Relaxed structures: Fd-3m TiW(110) [bcc (110)] on I4mm BaSrTi2O6(100) [perovskite (110)]

3 cells of TiW(110) on 2 of BaSrTi2O6(100), with [1-1-2] along [001]; the film is strained by +2.1% and +1.6% in the plane and −2.0% along its normal. The learned potential PET-MAD placed the film on the substrate, for up to three pairs of terminations. DFT then relaxed up to 6 Å on each side of the interface, with the rest of the substrate held and the rest of the film rigid, and the same atoms of each slab alone.

The strained slab of Fd-3m TiW(110) [bcc (110)] alone (36 Ti and 36 W atoms), relaxed in r2SCAN+rVV10:
72
Lattice="0 7.928 0 -11.1542 0 0 0 0 25.6" pbc="T T F"
Ti -10.638 1.278 7.302
Ti -2.35 1.374 7.302
Ti -6.92 3.922 7.302
Ti -9.785 4.015 7.302
Ti -3.2 6.564 7.302
Ti -6.067 6.659 7.302
W -7.863 1.281 7.503
W -5.124 1.372 7.502
W -4.145 3.923 7.503
W -1.405 4.014 7.503
W -0.426 6.565 7.502
W -8.842 6.657 7.503
Ti -9.747 0.006 9.535
Ti -6.957 0.003 9.535
W -1.387 0.012 9.493
Ti -6.029 2.649 9.535
Ti -3.239 2.646 9.535
W -0.444 2.64 9.493
W -8.823 2.655 9.493
Ti -10.675 5.289 9.535
W -7.88 5.283 9.493
W -5.105 5.298 9.493
Ti -2.311 5.291 9.535
W -4.162 7.926 9.493
Ti -10.684 1.341 11.703
W -7.894 1.342 11.726
W -5.092 1.311 11.727
Ti -2.302 1.312 11.703
Ti -9.738 3.954 11.704
Ti -6.966 3.984 11.703
W -4.176 3.984 11.726
W -1.374 3.953 11.727
W -8.81 6.596 11.727
Ti -6.02 6.597 11.704
Ti -3.248 6.626 11.703
W -0.458 6.627 11.726
Ti -9.745 0.004 13.895
Ti -6.957 0.007 13.896
W -4.17 0.007 13.897
W -1.379 0.001 13.897
W -8.815 2.644 13.897
Ti -6.027 2.646 13.895
Ti -3.24 2.65 13.896
W -0.452 2.65 13.897
Ti -10.676 5.292 13.896
W -7.888 5.293 13.897
W -5.097 5.287 13.897
Ti -2.309 5.289 13.895
Ti -10.678 1.328 16.081
W -7.887 1.321 16.125
W -5.101 1.326 16.125
Ti -2.306 1.319 16.083
Ti -9.742 3.962 16.083
Ti -6.96 3.971 16.081
W -4.169 3.963 16.125
W -1.383 3.969 16.125
W -8.819 6.611 16.125
Ti -6.024 6.605 16.083
Ti -3.242 6.614 16.081
W -0.451 6.606 16.125
W -1.394 0.007 18.147
W -8.831 2.649 18.147
W -0.446 2.629 18.142
W -7.882 5.272 18.142
W -5.112 5.292 18.147
W -4.164 7.914 18.142
Ti -9.767 0.025 18.307
Ti -3.227 2.621 18.311
Ti -6.049 2.668 18.307
Ti -10.663 5.264 18.311
Ti -2.331 5.31 18.307
Ti -6.945 7.907 18.311
